Relaxed structures from a DFT study of interstitial H at the threading screw (c-type) dislocation in GaN (P63mc)

They can include metastable forms and reference structures, such as a clean host or a free molecule. Learned potentials proposed many of the starting structures, and made any amorphous part.

The defect in the dipole's cell (Ga336HN336, charge -1), relaxed in r2SCAN:
673
Lattice="17.5781 -19.2567 2.5678 20.6375 19.2567 -2.5087 0 0 10.3674" pbc="T T T"
N 15.404 13.282 -1.386
N 16.973 10.529 -1.336
N 23.314 10.564 -1.306
N 24.903 13.325 -1.292
N 20.143 10.55 -1.242
N 18.562 13.306 -1.185
N 21.732 13.321 -1.16
N 23.309 16.089 -0.989
Ga 13.747 8.704 -0.913
Ga 26.52 8.721 -0.892
N 20.143 16.077 -0.944
Ga 15.353 11.444 -0.794
Ga 15.337 5.953 -0.657
Ga 24.909 5.989 -0.686
Ga 16.94 8.701 -0.681
Ga 23.325 8.728 -0.671
Ga 24.929 11.471 -0.734
Ga 20.133 8.716 -0.598
Ga 18.54 11.455 -0.615
Ga 21.734 11.468 -0.597
Ga 16.95 14.2 -0.566
Ga 18.534 5.964 -0.51
Ga 21.724 5.977 -0.517
Ga 20.138 14.208 -0.457
Ga 23.33 14.218 -0.508
Ga 23.307 3.237 -0.356
N 4.256 3.244 -0.252
Ga 16.941 3.215 -0.329
Ga 20.128 3.225 -0.283
Ga 18.548 16.953 -0.236
Ga 21.723 16.962 -0.223
Ga 12.192 0.463 0.02
Ga 15.372 0.467 -0.01
Ga 18.547 0.469 -0.001
Ga 21.706 0.479 0.002
Ga 24.841 0.492 -0.024
N 32.798 3.191 0.008
N 7.498 3.235 0.058
N 9.265 0.389 0.233
Ga 2.64 2.289 0.231
Ga 23.373 -2.265 0.368
Ga 5.832 2.289 0.352
Ga 34.457 2.257 0.384
N 28.287 -3.152 0.507
Ga 13.819 -2.287 0.479
N 9.051 5.956 0.503
N 31.221 5.951 0.47
Ga 26.567 -2.237 0.605
N 29.545 3.186 0.649
Ga 31.217 2.202 0.656
N 10.617 8.711 0.698
N 29.656 8.726 0.73
Ga 24.976 -5.014 0.781
N 8.95 -3.151 0.775
N 10.736 3.219 0.808
Ga 32.86 4.996 0.842
N 7.433 -5.931 0.917
Ga 12.241 -5.03 0.905
Ga 10.634 -2.247 0.936
Ga 9.05 2.388 0.873
Ga 7.394 5.037 0.872
N 28.056 5.97 0.922
N 12.216 5.951 0.973
N 13.788 8.702 1.042
Ga 10.649 -7.78 1.138
Ga 26.569 -7.77 1.081
N 26.483 8.734 1.064
Ga 28.159 -4.983 1.193
N 31.463 -3.214 1.159
Ga 8.984 7.786 1.151
N 15.394 11.435 1.159
N 24.901 11.497 1.222
N 5.822 -3.168 1.315
N 26.394 3.276 1.319
Ga 29.694 4.996 1.303
N 15.362 5.925 1.299
N 24.865 5.994 1.267
N 16.96 8.687 1.273
N 23.299 8.736 1.283
N 18.553 11.464 1.338
Ga 9.065 -4.991 1.361
N 13.79 3.141 1.438
Ga 10.579 5.029 1.392
N 18.538 5.937 1.444
N 21.709 5.958 1.437
N 20.13 8.711 1.355
N 21.723 11.485 1.357
N 16.983 14.221 1.389
N 23.315 14.252 1.447
Ga 7.48 -7.779 1.495
Ga 29.739 -7.782 1.452
N 34.564 -3.186 1.527
Ga 12.159 7.794 1.539
Ga 28.113 7.798 1.539
N 20.144 14.236 1.497
Ga 29.858 -2.259 1.591
N 27.725 0.537 1.595
N 16.954 3.17 1.628
N 23.282 3.202 1.598
Ga 31.356 -5.058 1.696
N 7.169 -0.375 1.662
N 20.124 3.186 1.672
Ga 13.752 10.544 1.65
Ga 26.524 10.563 1.713
N 18.56 16.992 1.718
N 21.725 17.001 1.732
Ga 5.882 -5.036 1.784
N 4.181 -0.393 1.806
H 29.227 0.113 1.82
Ga 27.976 2.327 1.84
Ga 26.491 5.104 1.809
Ga 15.341 7.787 1.841
Ga 24.916 7.829 1.844
Ga 15.375 13.251 1.849
Ga 7.403 -2.256 1.888
N 1.059 -0.413 1.853
N 33.057 -0.39 1.863
N 36.145 -0.419 1.92
N 15.395 0.396 1.945
N 24.817 0.423 1.928
Ga 13.744 5.032 1.869
Ga 16.951 10.526 1.896
Ga 23.33 10.566 1.926
Ga 24.933 13.316 1.936
N 12.242 0.292 1.975
N 18.553 0.42 1.954
N 21.702 0.43 1.957
Ga 18.539 7.792 1.997
Ga 21.73 7.81 1.998
Ga 20.139 10.549 1.989
Ga 18.547 13.287 2.045
N 30.114 -0.414 2.05
Ga 12.222 2.222 2.054
Ga 16.939 5.045 2.096
Ga 23.319 5.069 2.073
Ga 21.737 13.303 2.071
Ga 4.261 -2.282 2.188
Ga 32.96 -2.295 2.161
Ga 24.894 2.321 2.247
N 2.633 2.353 2.188
Ga 20.132 5.054 2.157
Ga 23.331 16.055 2.239
N 15.404 -16.031 2.305
N 18.62 -16.021 2.25
N 17.001 -2.34 2.274
N 20.185 -2.33 2.254
N 23.376 -2.329 2.328
Ga 8.808 0.345 2.307
Ga 15.368 2.289 2.316
N 34.477 2.345 2.345
N 5.812 2.381 2.302
Ga 20.137 16.04 2.285
N 13.828 -2.363 2.43
Ga 18.545 2.301 2.392
Ga 21.723 2.311 2.383
N 17.003 -13.292 2.501
N 20.215 -13.283 2.509
N 18.602 -5.077 2.48
N 21.798 -5.07 2.528
N 18.606 -10.551 2.604
N 17.005 -7.819 2.627
N 20.207 -7.811 2.614
N 15.411 -5.086 2.58
N 26.6 -2.324 2.576
Ga 2.623 0.463 2.59
Ga 5.728 0.475 2.584
N 31.277 2.405 2.631
N 13.786 -13.303 2.651
N 23.427 -13.285 2.691
N 15.399 -10.56 2.682
N 21.814 -10.545 2.683
N 24.996 -5.053 2.736
Ga 16.984 -0.456 2.696
Ga 20.142 -0.448 2.695
Ga 23.29 -0.435 2.714
Ga 26.462 -0.378 2.685
Ga 34.586 0.444 2.694
Ga 31.604 0.535 2.737
Ga 37.702 0.455 2.67
Ga 17.022 -16.974 2.801
N 13.808 -7.824 2.792
N 23.408 -7.801 2.754
Ga 13.835 -0.461 2.751
N 8.965 2.271 2.828
N 7.424 5.064 2.826
N 32.857 5.084 2.798
N 12.196 -10.549 2.906
N 25.014 -10.547 2.916
N 12.229 -5.095 2.857
N 10.677 -2.423 2.897
N 26.597 -7.797 3.038
Ga 18.601 -3.206 2.972
Ga 21.783 -3.195 3.006
Ga 4.211 3.216 2.975
Ga 15.416 -14.233 3.123
Ga 18.61 -14.221 3.058
Ga 21.796 -14.217 3.146
N 10.609 -7.777 3.095
N 28.185 -5.065 3.148
Ga 15.434 -3.215 3.063
Ga 10.714 -0.537 3.107
N 9.031 7.773 3.109
Ga 17.014 -11.476 3.235
Ga 20.201 -11.465 3.239
Ga 17.02 -5.967 3.2
Ga 20.2 -5.955 3.178
Ga 24.978 -3.159 3.17
Ga 32.896 3.207 3.221
Ga 15.426 -8.729 3.339
Ga 18.61 -8.716 3.254
Ga 21.794 -8.705 3.321
Ga 23.383 -5.94 3.308
N 9.011 -4.995 3.322
Ga 7.381 3.184 3.271
N 29.638 5.023 3.262
Ga 13.822 -11.484 3.384
Ga 23.384 -11.463 3.402
N 29.782 -7.792 3.409
Ga 13.848 -5.983 3.38
Ga 12.298 -3.246 3.362
N 10.625 4.975 3.354
Ga 24.972 -8.706 3.538
N 7.435 -7.757 3.453
N 29.898 -2.564 3.522
N 12.201 7.758 3.497
N 28.068 7.79 3.497
Ga 12.235 -8.718 3.567
Ga 26.546 -5.946 3.606
N 31.427 -5.106 3.644
N 13.788 10.535 3.607
Ga 10.645 -11.486 3.676
Ga 10.654 -5.942 3.724
N 5.849 -4.982 3.742
Ga 28.151 -3.227 3.706
Ga 8.979 5.933 3.727
Ga 31.288 5.932 3.693
N 26.489 10.561 3.669
N 7.433 -2.173 3.848
N 27.959 2.286 3.795
Ga 29.648 3.183 3.848
N 13.79 4.989 3.827
N 26.451 5.062 3.765
N 15.372 7.768 3.797
N 24.889 7.812 3.798
N 16.966 10.536 3.849
N 15.383 13.302 3.802
Ga 9.064 -8.704 3.898
Ga 28.146 -8.704 3.872
N 18.548 7.782 3.95
Ga 10.571 8.71 3.925
N 20.139 10.554 3.942
N 23.312 10.566 3.88
N 24.901 13.326 3.892
Ga 29.741 -5.954 4.038
Ga 9.081 -3.17 3.98
Ga 29.803 -0.697 4.022
N 12.237 2.178 4
Ga 10.563 3.143 4.001
N 23.295 5.045 4.027
N 21.72 7.799 3.951
Ga 29.702 8.709 3.958
N 18.552 13.313 3.999
N 21.727 13.325 4.025
Ga 7.481 -5.936 4.145
N 32.988 -2.274 4.111
N 4.263 -2.233 4.145
N 16.958 5.014 4.051
N 20.129 5.029 4.111
N 24.859 2.29 4.204
Ga 12.15 5.939 4.201
Ga 28.11 5.957 4.15
N 20.127 16.083 4.24
N 23.302 16.091 4.195
N 15.373 2.247 4.27
N 18.544 2.265 4.346
N 21.711 2.276 4.338
Ga 13.746 8.707 4.27
Ga 26.523 8.721 4.291
Ga 31.39 -3.319 4.413
Ga 15.345 11.456 4.389
Ga 5.902 -3.179 4.541
N 2.661 0.504 4.543
N 5.858 0.538 4.517
Ga 26.493 3.259 4.548
Ga 15.338 5.954 4.526
Ga 24.913 5.991 4.501
Ga 16.938 8.705 4.503
Ga 23.325 8.729 4.515
Ga 24.928 11.472 4.45
N 20.137 -0.485 4.649
N 34.534 0.481 4.649
N 37.699 0.493 4.623
Ga 20.132 8.718 4.586
Ga 18.536 11.46 4.569
Ga 21.731 11.471 4.588
Ga 16.938 14.209 4.617
N 13.768 -0.511 4.707
N 16.962 -0.493 4.65
N 23.291 -0.481 4.668
N 26.397 -0.465 4.667
N 31.369 0.424 4.685
Ga 13.736 3.203 4.661
Ga 18.534 5.965 4.674
Ga 21.725 5.979 4.667
Ga 20.132 14.212 4.728
Ga 23.327 14.219 4.676
N 17.027 -16.915 4.759
Ga 34.53 -3.231 4.75
Ga 28.04 0.488 4.829
Ga 23.315 3.242 4.824
N 18.588 -3.231 4.927
Ga 7.511 -0.405 4.902
N 4.257 3.244 4.933
Ga 16.943 3.215 4.855
Ga 20.133 3.225 4.9
Ga 18.525 16.955 4.95
N 18.612 -14.171 5.013
N 15.384 -3.237 5.019
N 21.791 -3.225 4.963
Ga 4.269 -0.45 5.041
Ga 21.713 16.963 4.962
N 15.414 -14.176 5.078
N 21.807 -14.163 5.1
N 20.206 -5.966 5.133
N 25.005 -3.214 5.134
Ga 1.075 -0.462 5.086
Ga 32.934 -0.51 5.113
N 10.464 -0.407 5.087
Ga 24.871 0.517 5.14
N 17.008 -11.442 5.189
N 20.211 -11.436 5.192
N 18.608 -8.704 5.207
N 17 -5.971 5.154
Ga 36.115 -0.478 5.157
Ga 12.194 0.463 5.204
Ga 15.374 0.467 5.174
Ga 18.553 0.47 5.184
Ga 21.722 0.483 5.189
N 7.499 3.235 5.242
N 32.829 3.211 5.182
N 13.806 -11.444 5.339
N 15.403 -8.709 5.293
N 21.814 -8.702 5.276
N 13.792 -5.969 5.337
N 23.415 -5.96 5.265
N 12.163 -3.211 5.325
N 23.412 -11.444 5.356
N 9.265 0.389 5.418
Ga 2.642 2.29 5.416
Ga 15.436 -16.055 5.531
Ga 18.615 -16.046 5.479
N 12.197 -8.709 5.523
N 25.015 -8.711 5.495
Ga 16.999 -2.286 5.503
Ga 20.184 -2.28 5.482
Ga 5.833 2.289 5.537
N 10.607 -11.47 5.633
N 26.617 -5.949 5.567
Ga 23.372 -2.261 5.554
Ga 34.472 2.261 5.567
Ga 17.017 -13.301 5.731
Ga 20.199 -13.292 5.739
N 10.59 -5.941 5.683
Ga 18.605 -5.037 5.71
N 28.241 -3.163 5.671
Ga 13.82 -2.286 5.662
N 9.052 5.957 5.687
N 31.231 5.954 5.653
Ga 18.608 -10.544 5.835
N 28.196 -8.72 5.83
Ga 20.202 -7.786 5.844
Ga 15.421 -5.043 5.811
Ga 21.792 -5.027 5.758
Ga 26.556 -2.227 5.771
Ga 31.27 2.214 5.817
N 29.599 3.19 5.807
Ga 13.835 -13.304 5.878
Ga 23.38 -13.296 5.917
Ga 15.423 -10.551 5.911
Ga 21.794 -10.538 5.912
N 9.02 -8.706 5.854
Ga 17.015 -7.795 5.858
N 10.618 8.712 5.882
N 29.657 8.722 5.915
Ga 13.829 -7.799 6.022
Ga 23.389 -7.779 5.983
N 29.787 -5.944 5.997
Ga 24.976 -5.005 5.964
N 8.949 -3.151 5.959
N 10.737 3.219 5.992
Ga 32.871 5.003 6.031
Ga 12.235 -10.555 6.133
Ga 24.979 -10.544 6.145
N 7.432 -5.93 6.102
Ga 12.241 -5.029 6.089
Ga 10.633 -2.247 6.12
Ga 9.051 2.388 6.057
Ga 7.395 5.037 6.056
N 28.068 5.953 6.106
N 12.217 5.951 6.157
N 13.789 8.703 6.226
N 26.487 8.725 6.247
Ga 10.649 -7.779 6.322
Ga 26.566 -7.77 6.266
N 31.382 -3.165 6.347
Ga 8.985 7.787 6.335
N 15.392 11.443 6.342
Ga 28.145 -4.978 6.376
N 24.902 11.493 6.405
Ga 9.064 -4.99 6.545
N 5.819 -3.168 6.5
N 26.477 3.175 6.501
Ga 29.713 4.989 6.486
N 15.365 5.924 6.483
N 24.893 5.958 6.454
N 16.96 8.689 6.456
N 20.134 8.707 6.539
N 23.309 8.722 6.468
N 18.555 11.464 6.522
N 21.727 11.48 6.541
Ga 29.736 -7.777 6.633
N 13.793 3.141 6.622
Ga 10.58 5.03 6.576
N 18.543 5.935 6.628
N 21.72 5.949 6.621
N 16.985 14.225 6.571
N 23.316 14.25 6.63
Ga 7.479 -7.778 6.679
N 34.53 -3.172 6.708
Ga 29.733 -2.19 6.723
Ga 12.16 7.794 6.722
Ga 28.115 7.786 6.722
N 20.146 14.235 6.68
N 7.166 -0.374 6.846
N 28.242 0.348 6.837
N 16.96 3.168 6.812
N 23.317 3.183 6.783
Ga 13.754 10.544 6.835
Ga 31.326 -5.03 6.877
N 20.138 3.181 6.856
Ga 26.525 10.557 6.896
N 18.564 16.993 6.902
N 21.727 17.001 6.915
Ga 5.881 -5.035 6.968
N 1.039 -0.411 7.04
N 4.174 -0.392 6.99
Ga 28.114 2.279 6.989
Ga 26.523 5.048 6.986
Ga 15.342 7.787 7.025
Ga 24.927 7.807 7.026
Ga 15.374 13.261 7.03
Ga 7.401 -2.256 7.073
N 32.905 -0.386 7.074
N 36.089 -0.415 7.111
N 15.402 0.396 7.129
N 18.572 0.419 7.139
N 21.753 0.425 7.143
N 24.951 0.411 7.101
Ga 13.746 5.032 7.053
Ga 16.951 10.528 7.079
Ga 23.334 10.558 7.109
Ga 24.934 13.313 7.12
N 29.529 -0.281 7.219
N 12.245 0.292 7.159
Ga 12.225 2.222 7.238
Ga 18.541 7.791 7.18
Ga 21.735 7.803 7.181
Ga 20.141 10.546 7.172
Ga 18.548 13.287 7.228
Ga 16.942 5.044 7.28
Ga 20.138 5.051 7.341
Ga 23.331 5.056 7.258
Ga 21.739 13.3 7.254
N 18.623 -16.02 7.434
Ga 4.256 -2.281 7.373
N 20.197 -2.329 7.438
Ga 32.91 -2.299 7.351
Ga 24.931 2.306 7.447
N 2.628 2.352 7.371
Ga 23.332 16.054 7.422
N 15.415 -16.028 7.488
N 17.007 -2.339 7.457
N 23.404 -2.328 7.513
Ga 8.807 0.345 7.491
Ga 15.372 2.289 7.5
N 34.453 2.342 7.525
N 5.81 2.381 7.486
Ga 20.14 16.041 7.468
N 13.831 -2.363 7.614
Ga 18.553 2.3 7.576
Ga 21.741 2.307 7.568
N 17.007 -13.29 7.685
N 20.217 -13.282 7.693
N 18.606 -5.074 7.664
N 21.805 -5.065 7.712
N 26.647 -2.366 7.746
N 13.794 -13.297 7.836
N 18.608 -10.55 7.788
N 17.007 -7.817 7.811
N 20.209 -7.808 7.798
N 15.413 -5.084 7.764
Ga 2.612 0.463 7.774
Ga 5.723 0.475 7.768
N 31.237 2.408 7.808
N 23.428 -13.284 7.875
N 15.402 -10.557 7.866
N 21.816 -10.544 7.867
N 23.411 -7.799 7.938
N 25.006 -5.05 7.92
Ga 13.839 -0.461 7.934
Ga 16.994 -0.455 7.879
Ga 20.169 -0.447 7.877
Ga 23.358 -0.434 7.896
Ga 26.557 -0.445 7.88
Ga 34.499 0.442 7.877
Ga 31.368 0.529 7.869
Ga 37.67 0.453 7.853
Ga 17.028 -16.973 7.986
N 13.809 -7.822 7.976
N 12.229 -5.095 8.041
N 8.964 2.271 8.012
N 7.423 5.064 8.01
N 32.847 5.067 7.988
N 12.198 -10.547 8.09
N 25.017 -10.544 8.101
N 10.678 -2.423 8.08
Ga 18.612 -14.22 8.243
N 26.603 -7.789 8.223
Ga 15.438 -3.214 8.246
Ga 18.609 -3.203 8.156
Ga 21.799 -3.189 8.19
Ga 4.207 3.215 8.159
Ga 15.421 -14.231 8.308
Ga 21.797 -14.216 8.33
N 10.609 -7.778 8.279
N 28.208 -5.05 8.339
Ga 10.716 -0.537 8.289
N 9.031 7.772 8.293
Ga 17.016 -11.474 8.419
Ga 20.203 -11.464 8.422
Ga 18.612 -8.714 8.438
Ga 17.023 -5.965 8.384
Ga 20.205 -5.951 8.362
Ga 25.006 -3.158 8.367
Ga 32.865 3.182 8.412
Ga 15.427 -8.727 8.523
Ga 21.797 -8.703 8.505
Ga 23.39 -5.937 8.491
N 9.012 -4.996 8.506
Ga 12.3 -3.246 8.545
Ga 7.379 3.183 8.454
N 10.624 4.975 8.537
N 29.625 5.017 8.451
Ga 13.825 -11.48 8.568
Ga 23.386 -11.461 8.586
N 7.435 -7.76 8.636
N 29.787 -7.791 8.591
Ga 13.85 -5.982 8.564
Ga 24.976 -8.701 8.722
N 29.944 -2.445 8.685
N 12.201 7.757 8.681
N 28.066 7.791 8.679
Ga 12.236 -8.717 8.751
Ga 26.56 -5.935 8.791
N 31.421 -5.08 8.826
N 13.791 10.531 8.791
Ga 10.648 -11.485 8.86
Ga 10.655 -5.943 8.908
N 5.85 -4.984 8.926
Ga 28.212 -3.214 8.903
N 27.918 2.251 8.941
N 26.446 5.051 8.939
Ga 8.978 5.933 8.911
Ga 31.279 5.925 8.879
N 26.49 10.561 8.852
N 7.434 -2.173 9.031
N 13.789 4.989 9.01
N 15.372 7.766 8.98
N 24.89 7.809 8.979
Ga 9.063 -8.707 9.081
Ga 28.15 -8.702 9.056
Ga 29.592 3.188 9.068
N 18.55 7.779 9.133
N 21.721 7.796 9.134
Ga 10.571 8.709 9.109
Ga 29.701 8.707 9.141
Ga 29.752 -5.957 9.226
Ga 9.082 -3.171 9.163
N 12.235 2.178 9.183
Ga 10.562 3.142 9.184
N 16.957 5.014 9.234
N 23.292 5.039 9.21
Ga 7.481 -5.938 9.329
N 33.007 -2.267 9.296
N 4.264 -2.234 9.328
Ga 29.681 -0.65 9.321
N 20.128 5.028 9.294
Ga 28.098 5.96 9.333
N 24.847 2.271 9.398
Ga 12.15 5.938 9.384
N 15.371 2.247 9.453
N 18.541 2.265 9.529
N 21.703 2.274 9.52
Ga 31.401 -3.291 9.59
Ga 5.903 -3.18 9.724
N 2.659 0.503 9.725
N 5.857 0.537 9.7
Ga 26.477 3.256 9.737
N 26.292 -0.56 9.796
N 16.957 -0.495 9.832
N 20.126 -0.488 9.829
N 23.262 -0.49 9.841
N 31.313 0.402 9.822
N 34.52 0.486 9.821
N 37.694 0.494 9.804
Ga 13.735 3.203 9.845
N 17.016 -16.917 9.943
Ga 34.537 -3.229 9.938
N 13.766 -0.512 9.89
N 18.586 -3.232 10.111
N 21.79 -3.228 10.146
Ga 7.511 -0.405 10.085
Ga 27.871 0.481 10.107
N 18.609 -14.174 10.197
N 15.383 -3.238 10.203
Ga 4.268 -0.45 10.223
N 15.408 -14.183 10.263
N 21.805 -14.164 10.284
N 16.999 -5.973 10.338
N 20.205 -5.967 10.316
N 25.009 -3.229 10.328
Ga 1.072 -0.461 10.267
Ga 32.91 -0.496 10.271
Ga 36.105 -0.473 10.332
N 10.464 -0.408 10.269
N 17.006 -11.445 10.373
N 20.209 -11.437 10.376
N 18.607 -8.706 10.391
N 23.414 -5.965 10.448
N 13.803 -11.451 10.523
N 23.412 -11.444 10.54
N 15.402 -8.712 10.477
N 21.813 -8.704 10.459
N 13.792 -5.971 10.52
N 12.163 -3.212 10.509
Ga 15.419 -16.064 10.715
Ga 18.607 -16.05 10.662
N 12.197 -8.712 10.707
N 25.017 -8.711 10.679
Ga 16.998 -2.287 10.686
Ga 20.183 -2.281 10.665
N 10.605 -11.476 10.817
N 26.625 -5.947 10.751
Ga 17.012 -13.306 10.914
Ga 20.196 -13.294 10.922
N 10.59 -5.942 10.867
Ga 18.604 -5.038 10.893
Ga 21.792 -5.029 10.941
Ga 18.606 -10.546 11.018
N 9.02 -8.707 11.038
N 28.198 -8.721 11.013
Ga 17.014 -7.797 11.041
Ga 20.201 -7.788 11.028
Ga 15.42 -5.044 10.994
Ga 13.827 -13.313 11.062
Ga 23.378 -13.297 11.101
Ga 15.42 -10.555 11.095
Ga 21.793 -10.54 11.096
Ga 13.829 -7.8 11.206
Ga 23.388 -7.782 11.167
N 29.801 -5.95 11.184
Ga 12.233 -10.559 11.317
Ga 24.979 -10.545 11.328
